Relaxed point defects in CaSn2Te3 (Immm)

Each is one defect in a periodic cell, named by the atoms that it adds and removes. Nearby atoms may have rearranged, and its site needn't be the most stable one. Unless it was free, the lattice is the bulk crystal's, which may come from another functional.

One Sn vacancy (Ca12Sn23Te36), relaxed in r2SCAN:
71
Lattice="0 12.7417 0 13.5589 0 0 13.5589 12.7417 -13.6104" pbc="T T T"
Ca 13.56 12.763 -13.551
Ca 18.071 12.779 -13.607
Ca 22.607 12.779 -13.606
Te 13.56 15.938 -13.591
Te 18.08 15.967 -13.605
Te 22.597 15.968 -13.606
Ca 13.56 19.135 -13.601
Te 13.558 22.311 -13.605
Sn 20.337 15.824 -11.373
Sn 20.337 22.22 -11.382
Te 15.873 12.788 -11.343
Te 20.339 12.812 -11.314
Te 24.806 12.789 -11.342
Sn 11.364 15.782 -11.275
Sn 15.749 15.783 -11.275
Te 15.838 19.176 -11.341
Te 20.339 19.187 -11.337
Te 24.84 19.177 -11.341
Sn 11.375 22.242 -11.278
Sn 15.738 22.244 -11.279
Te 13.558 9.537 -9.097
Te 9.052 9.621 -9.083
Te 18.064 9.623 -9.084
Sn 9.128 12.664 -9.113
Sn 17.989 12.662 -9.11
Te 13.559 15.928 -9.085
Te 9.05 15.993 -9.075
Te 18.068 15.994 -9.076
Sn 9.071 19.033 -9.089
Sn 18.048 19.031 -9.086
Sn 13.562 19.092 -9.049
Te 11.302 6.382 -6.812
Te 15.815 6.381 -6.811
Te 20.338 6.387 -6.807
Ca 6.778 9.59 -6.804
Ca 11.321 9.6 -6.826
Ca 15.795 9.6 -6.825
Te 6.781 12.757 -6.806
Te 11.261 12.752 -6.779
Te 15.858 12.751 -6.776
Ca 6.78 15.942 -6.797
Ca 11.319 15.921 -6.814
Ca 15.8 15.921 -6.813
Sn 9.085 12.675 -4.653
Sn 18.034 12.673 -4.65
Sn 9.029 6.289 -4.561
Sn 13.559 6.276 -4.56
Sn 18.092 6.288 -4.559
Te 9.056 9.623 -4.553
Te 18.06 9.62 -4.552
Sn 13.558 12.651 -4.61
Te 13.557 9.623 -4.536
Te 9.047 15.993 -4.538
Te 13.559 15.995 -4.525
Te 18.071 15.99 -4.538
Te 6.78 6.453 -2.287
Te 11.312 6.453 -2.282
Te 15.807 6.451 -2.282
Sn 2.28 9.486 -2.26
Sn 11.274 9.487 -2.261
Te 11.335 12.816 -2.267
Te 15.784 12.813 -2.267
Sn 6.777 3.043 -2.181
Sn 2.27 3.073 -2.24
Sn 11.285 3.076 -2.242
Sn 6.776 9.516 -2.202
Te 6.78 12.801 -2.216
Ca 4.523 6.405 -0.013
Ca 9.038 6.405 -0.013
Te 4.525 9.567 -0.009
Te 9.034 9.568 -0.008
